Relaxed surfaces of Mn8Si2B3 (Pmmn)

Miller indices refer to the conventional cell with roughly a = 2.9 Å, b = 15.0 Å, c = 6.1 Å. A slab's termination, or an adsorbate's site, needn't be the most stable one. Unless it was free, the lattice is the bulk crystal's, which may come from another functional.

A (001) slab (12 B, 32 Mn and 8 Si atoms, net moment 2.2 μB), relaxed in r2SCAN:
52
Lattice="3.0142 0 0 0 15.2289 0 0 0 27.0232" pbc="T T F"
Si 2.261 9.437 7.13
Si 2.261 13.406 7.13
Mn 0.754 11.422 7.63
Mn 0.754 8.144 8.626
Mn 0.754 14.699 8.626
Mn 0.754 3.807 8.954
Mn 2.261 10.138 9.511
Mn 2.261 12.705 9.511
Mn 2.261 1.66 9.555
Mn 2.261 5.954 9.555
B 2.261 8.04 10.268
B 0.754 11.422 10.335
B 2.261 14.803 10.268
B 0.754 0.429 10.671
B 2.261 3.807 10.68
B 0.754 7.185 10.671
Mn 0.754 2.521 11.373
Mn 0.754 5.093 11.373
Mn 0.754 9.279 11.359
Mn 0.754 13.565 11.359
Mn 2.261 11.422 11.731
Mn 2.261 0.481 12.351
Mn 2.261 7.134 12.351
Mn 2.261 3.807 13.147
Si 2.261 9.52 13.294
Si 2.261 13.323 13.294
Si 0.754 1.906 13.73
Si 0.754 5.709 13.73
Mn 0.754 11.422 13.877
Mn 0.754 8.095 14.673
Mn 0.754 14.748 14.673
Mn 0.754 3.807 15.292
Mn 2.261 1.664 15.664
Mn 2.261 5.95 15.664
Mn 2.261 10.136 15.65
Mn 2.261 12.708 15.65
B 0.754 11.422 16.343
B 2.261 8.044 16.352
B 2.261 14.799 16.352
B 2.261 3.807 16.688
B 0.754 0.426 16.755
B 0.754 7.189 16.755
Mn 0.754 2.524 17.512
Mn 0.754 5.091 17.512
Mn 0.754 9.275 17.469
Mn 0.754 13.569 17.469
Mn 2.261 11.422 18.069
Mn 2.261 0.53 18.397
Mn 2.261 7.085 18.397
Mn 2.261 3.807 19.393
Si 0.754 1.823 19.893
Si 0.754 5.792 19.893

A (011) slab (24 B, 64 Mn and 16 Si atoms), relaxed in r2SCAN:
104
Lattice="3.0142 0 0 0 32.837 0 0 0 26.0861" pbc="T T F"
Mn 2.261 6.703 7.178
Mn 2.261 23.121 7.178
Mn 0.754 4.286 7.43
Mn 0.754 20.704 7.43
Si 2.261 14.662 7.761
Si 2.261 31.08 7.761
B 0.754 7.964 8.046
B 0.754 24.383 8.046
Mn 2.261 2.417 8.739
Mn 0.754 16.412 8.684
Mn 2.261 18.835 8.739
Mn 0.754 32.83 8.684
Mn 0.754 12.978 8.929
Mn 0.754 29.396 8.929
B 2.261 4.805 9.056
B 2.261 21.224 9.056
Mn 0.754 6.24 9.239
Si 2.261 10.925 9.238
Mn 0.754 22.659 9.239
Si 2.261 27.344 9.238
Mn 2.261 8.562 9.264
Mn 2.261 24.981 9.264
B 2.261 0.699 10.166
B 0.754 1.645 10.233
Mn 0.754 3.848 10.152
Mn 2.261 14.864 10.228
B 2.261 17.118 10.166
B 0.754 18.063 10.233
Mn 0.754 20.267 10.152
Mn 2.261 31.283 10.228
Si 0.754 7.713 11.136
Si 0.754 24.132 11.136
Mn 0.754 10.209 11.163
Mn 2.261 12.447 11.166
Mn 0.754 26.627 11.163
Mn 2.261 28.865 11.166
Mn 2.261 5.709 11.352
Mn 2.261 22.128 11.352
B 0.754 13.971 11.464
B 0.754 30.389 11.464
Mn 0.754 16.361 11.638
Mn 0.754 32.78 11.638
Mn 2.261 2.303 11.779
Mn 2.261 18.721 11.779
Si 0.754 4.143 12.568
Si 0.754 20.562 12.568
B 2.261 10.808 12.671
B 2.261 27.227 12.671
Mn 2.261 14.483 12.756
Mn 2.261 30.901 12.756
Mn 2.261 8.62 12.87
Mn 2.261 25.039 12.87
Mn 0.754 12.384 13.216
Mn 0.754 28.803 13.216
Mn 0.754 6.522 13.33
Mn 0.754 22.94 13.33
B 0.754 10.196 13.415
B 0.754 26.614 13.415
Si 2.261 0.443 13.518
Si 2.261 16.861 13.518
Mn 0.754 2.283 14.307
Mn 0.754 18.701 14.307
Mn 2.261 4.643 14.448
Mn 2.261 21.061 14.448
B 2.261 7.033 14.623
B 2.261 23.452 14.623
Mn 0.754 15.295 14.734
Mn 0.754 31.714 14.734
Mn 0.754 8.557 14.92
Mn 2.261 10.796 14.923
Mn 0.754 24.976 14.92
Mn 2.261 27.214 14.923
Si 2.261 13.291 14.95
Si 2.261 29.709 14.95
Mn 2.261 0.738 15.934
B 2.261 2.941 15.853
B 0.754 3.887 15.92
Mn 0.754 6.14 15.858
Mn 2.261 17.156 15.934
B 2.261 19.36 15.853
B 0.754 20.305 15.92
Mn 0.754 22.559 15.858
Si 0.754 10.079 16.848
Mn 0.754 12.442 16.822
Mn 2.261 14.764 16.847
Si 0.754 26.498 16.848
Mn 0.754 28.861 16.822
Mn 2.261 31.182 16.847
B 0.754 16.199 17.03
B 0.754 32.618 17.03
Mn 2.261 8.027 17.157
Mn 2.261 24.445 17.157
Mn 0.754 2.169 17.347
Mn 0.754 18.588 17.347
Mn 2.261 4.592 17.403
Mn 2.261 21.011 17.403
B 2.261 13.04 18.04
B 2.261 29.459 18.04
Si 0.754 6.342 18.325
Si 0.754 22.761 18.325
Mn 2.261 0.3 18.656
Mn 2.261 16.719 18.656
Mn 0.754 14.302 18.908
Mn 0.754 30.72 18.908

A (010) slab (12 B, 32 Mn and 8 Si atoms), relaxed in r2SCAN with the first 24 atoms held:
52
Lattice="3.0142 0 0 0 12.2714 0 0 0 28.314" pbc="T T F"
Mn 0.754 0.352 11.407
B 0.754 2.903 11.407
Mn 2.261 4.311 11.407
Mn 0.754 6.487 11.407
B 0.754 9.039 11.407
Mn 2.261 10.447 11.407
Mn 2.261 2.124 12.716
Mn 2.261 8.26 12.716
Si 2.261 5.9 13.307
Si 2.261 12.036 13.307
Mn 0.754 3.963 13.56
Mn 0.754 10.099 13.56
Mn 0.754 1.166 14.754
B 2.261 2.845 14.791
Mn 0.754 7.302 14.754
B 2.261 8.981 14.791
B 0.754 3.291 15.637
B 0.754 9.426 15.637
Mn 2.261 4.97 15.673
Mn 2.261 11.105 15.673
Mn 2.261 2.173 16.868
Mn 2.261 8.309 16.868
Si 0.754 0.236 17.121
Si 0.754 6.372 17.121
Mn 2.261 4.905 7.084
Mn 2.261 11.04 7.084
B 0.754 3.318 7.236
B 0.754 9.453 7.236
B 2.261 2.797 7.754
B 2.261 8.932 7.754
Mn 0.754 1.207 8.062
Mn 0.754 7.343 8.062
Mn 0.754 3.989 9.296
Mn 0.754 10.125 9.296
Si 2.261 5.916 9.497
Si 2.261 12.052 9.497
Mn 2.261 2.141 10.063
Mn 2.261 8.276 10.063
Mn 0.754 4.019 17.713
Mn 0.754 10.155 17.713
Mn 0.754 1.847 19.024
B 2.261 3.339 19.022
Mn 2.261 5.756 19.043
Mn 0.754 7.983 19.024
B 2.261 9.475 19.022
Mn 2.261 11.892 19.043
Mn 0.754 3.965 20.437
Mn 0.754 10.101 20.437
Si 0.754 0.151 20.953
Si 0.754 6.287 20.953
Mn 2.261 2.022 21.071
Mn 2.261 8.158 21.071

A (021) slab (24 B, 64 Mn and 16 Si atoms, net moment 5.6 μB), relaxed in r2SCAN with the first 55 atoms held:
104
Lattice="3.0142 0 0 0 19.5578 0 0 0 32.8991" pbc="T T F"
B 2.261 4.993 11.426
Mn 0.754 10.868 11.918
Mn 2.261 2.652 11.952
Mn 2.261 15.448 12.266
Si 2.261 17.925 12.311
Mn 0.754 0.374 12.494
Si 0.754 8.442 12.678
Mn 0.754 4.462 12.854
B 2.261 11.893 13.248
Mn 0.754 13.554 13.346
Mn 2.261 6.594 13.413
B 0.754 2.394 13.595
B 2.261 1.456 13.779
Mn 2.261 9.854 14.028
Mn 0.754 16.814 13.961
B 0.754 11.514 14.126
Mn 2.261 18.946 14.52
Si 2.261 14.965 14.696
Mn 2.261 3.476 14.879
Si 0.754 5.483 15.063
Mn 0.754 7.959 15.108
Mn 0.754 1.198 15.422
Mn 2.261 12.539 15.456
B 0.754 18.415 15.948
Mn 0.754 10.351 15.989
B 2.261 8.842 16.204
Mn 2.261 16.907 16.162
Mn 2.261 6.501 16.73
Mn 0.754 14.718 16.695
Mn 2.261 19.298 17.044
Si 2.261 2.217 17.088
Mn 0.754 4.224 17.272
Si 0.754 12.292 17.456
Mn 0.754 8.312 17.632
B 2.261 15.743 18.026
Mn 0.754 17.403 18.123
Mn 2.261 10.444 18.191
B 0.754 6.244 18.373
B 2.261 5.306 18.557
Mn 0.754 1.106 18.738
Mn 2.261 13.704 18.806
B 0.754 15.364 18.903
Mn 2.261 3.238 19.297
Si 2.261 18.815 19.473
Mn 2.261 7.326 19.657
Si 0.754 9.332 19.841
Mn 0.754 11.809 19.885
Mn 0.754 5.048 20.199
Mn 2.261 16.389 20.234
B 0.754 2.707 20.725
Mn 0.754 14.2 20.767
Mn 2.261 1.199 20.94
B 2.261 12.692 20.981
Mn 2.261 10.351 21.507
Mn 0.754 18.568 21.473
Mn 2.261 18.291 7.059
Mn 0.754 7.104 7.234
Mn 2.261 11.554 7.25
Si 2.261 14.097 7.403
Si 0.754 4.598 7.845
Mn 0.754 16.024 7.816
Mn 0.754 0.693 7.859
B 2.261 8.129 8.509
Mn 0.754 9.745 8.541
Mn 2.261 2.83 8.681
B 0.754 18.094 8.759
B 2.261 17.192 8.998
Mn 0.754 12.913 9.128
Mn 2.261 6.038 9.265
B 0.754 7.729 9.378
Mn 2.261 15.07 9.755
Si 2.261 11.082 9.933
Mn 2.261 19.22 10.054
Si 0.754 1.641 10.262
Mn 0.754 4.121 10.323
Mn 0.754 16.929 10.637
Mn 2.261 8.702 10.705
Mn 0.754 6.505 11.223
B 0.754 14.547 11.198
Mn 2.261 13.035 11.363
Mn 2.261 3.591 21.834
Si 2.261 6.083 21.862
Mn 0.754 8.078 22.057
Si 0.754 16.149 22.255
Mn 0.754 12.163 22.391
B 2.261 0.013 22.791
Mn 0.754 1.693 22.896
Mn 2.261 14.275 22.973
B 0.754 10.09 23.16
B 2.261 9.177 23.365
Mn 0.754 4.96 23.508
Mn 2.261 17.566 23.559
B 0.754 19.186 23.693
Mn 2.261 7.098 24.055
Si 2.261 3.126 24.303
Mn 2.261 11.231 24.33
Si 0.754 13.194 24.724
Mn 0.754 15.593 24.682
Mn 2.261 0.693 24.946
Mn 0.754 8.837 25.012
B 0.754 6.421 25.194
B 2.261 16.579 25.541
Mn 0.754 17.981 25.736
Mn 2.261 5.118 25.87
